Relaxed structures: P42/mmc PtS(110) on P42/mnm SnO2(100)

1 cell of PtS(110) on 2 of SnO2(100), with [1-10] along [010]; the film is strained by +4.7% and −3.4% in the plane and −1.9% along its normal. The learned potential PET-MAD placed the film on the substrate, for up to three pairs of terminations. DFT then relaxed up to 6 Å on each side of the interface, with the rest of the substrate held and the rest of the film rigid, and the same atoms of each slab alone.

The interface (32 O, 18 Pt, 18 S and 16 Sn atoms), relaxed in r2SCAN+rVV10:
84
Lattice="0 4.7519 0 -6.4097 0 0 0 0 53.76" pbc="T T F"
O -3.206 1.725 6.92
O -0.001 1.725 6.92
Sn -4.808 2.321 7.954
Sn -1.603 2.321 7.954
O -3.205 3.425 8.813
O 0 3.425 8.813
O -4.809 0.973 9.471
O -1.604 0.973 9.471
Sn -3.206 0.005 10.356
Sn -0.001 0.005 10.356
O -4.809 3.822 11.263
O -1.604 3.822 11.263
O -3.205 1.451 11.815
O 0 1.451 11.815
Sn -4.807 2.376 12.728
Sn -1.602 2.376 12.728
O -3.205 3.3 13.651
O 0 3.3 13.651
O -4.807 0.923 14.18
O -1.602 0.923 14.18
Sn -3.205 0 15.104
Sn 0 0 15.104
O -4.807 3.828 16.027
O -1.602 3.828 16.027
O -3.205 1.452 16.556
O 0 1.452 16.556
Sn -4.807 2.376 17.48
Sn -1.602 2.376 17.48
O -3.205 3.3 18.403
O 0 3.3 18.403
O -4.807 0.923 18.932
O -1.602 0.923 18.932
Sn -3.205 0 19.855
Sn 0 0 19.855
O -4.813 3.809 20.747
O -1.596 3.809 20.747
O 0 1.459 21.3
O -3.205 1.383 21.391
Sn -4.822 2.39 22.227
Sn -1.588 2.39 22.227
O -3.205 3.383 23.015
O 0 3.349 23.122
O -4.92 0.986 23.757
O -1.49 0.985 23.757
Sn -3.205 0.131 24.448
Sn 0 4.557 24.758
O -4.61 3.665 25.352
O -1.8 3.665 25.352
Pt -3.204 2.391 26.269
S -4.821 1.126 27.232
S -1.587 1.125 27.232
Pt 0 2.261 28.439
Pt -3.204 4.707 28.465
S -4.807 3.486 29.65
S -1.602 3.486 29.65
Pt -3.205 2.308 30.87
Pt 0 4.67 30.859
S -4.808 1.11 32.074
S -1.603 1.109 32.074
Pt -6.408 2.298 33.281
Pt -3.205 4.672 33.278
S -4.808 3.486 34.486
S -1.603 3.485 34.486
Pt -3.205 2.296 35.69
Pt -6.408 4.674 35.693
S -4.808 1.11 36.899
S -1.603 1.109 36.899
Pt -6.408 2.298 38.105
Pt -3.205 4.672 38.103
S -4.808 3.486 39.311
S -1.603 3.485 39.311
Pt -3.205 2.296 40.515
Pt -6.408 4.674 40.518
S -4.808 1.11 41.723
S -1.603 1.109 41.724
Pt -6.408 2.281 42.949
Pt -3.204 4.645 42.885
S -4.781 3.484 44.114
S -1.62 3.495 44.114
Pt -6.402 0.078 45.23
Pt -3.191 2.237 45.387
S -4.831 1.156 46.613
S -1.53 1.197 46.612
Pt -6.364 2.768 46.852

The strained slab of P42/mmc PtS(110) alone (18 Pt and 18 S atoms), relaxed in r2SCAN+rVV10:
36
Lattice="0 4.7519 0 -6.4097 0 0 0 0 33.6" pbc="T T F"
Pt -2.78 2.73 6.904
S -1.439 0.94 6.973
S -4.534 1.352 6.966
Pt -6.28 2.213 8.195
Pt -3.163 0.088 8.367
S -1.552 3.443 9.497
S -4.802 3.535 9.479
Pt -3.201 2.291 10.68
Pt -6.404 4.637 10.72
S -4.809 1.107 11.914
S -1.604 1.106 11.914
Pt 0 2.295 13.12
Pt -3.206 4.669 13.118
S -4.809 3.483 14.326
S -1.604 3.482 14.326
Pt -3.206 2.293 15.53
Pt 0 4.671 15.533
S -4.809 1.107 16.738
S -1.604 1.106 16.739
Pt 0 2.295 17.945
Pt -3.206 4.669 17.942
S -4.809 3.483 19.151
S -1.604 3.482 19.151
Pt -3.206 2.293 20.355
Pt 0 4.671 20.358
S -4.809 1.107 21.563
S -1.604 1.106 21.564
Pt -3.205 4.641 22.725
Pt 0 2.278 22.789
S -4.783 3.481 23.954
S -1.622 3.492 23.954
Pt -6.404 0.075 25.07
Pt -3.192 2.234 25.227
S -4.833 1.153 26.453
S -1.532 1.194 26.452
Pt -6.365 2.764 26.691
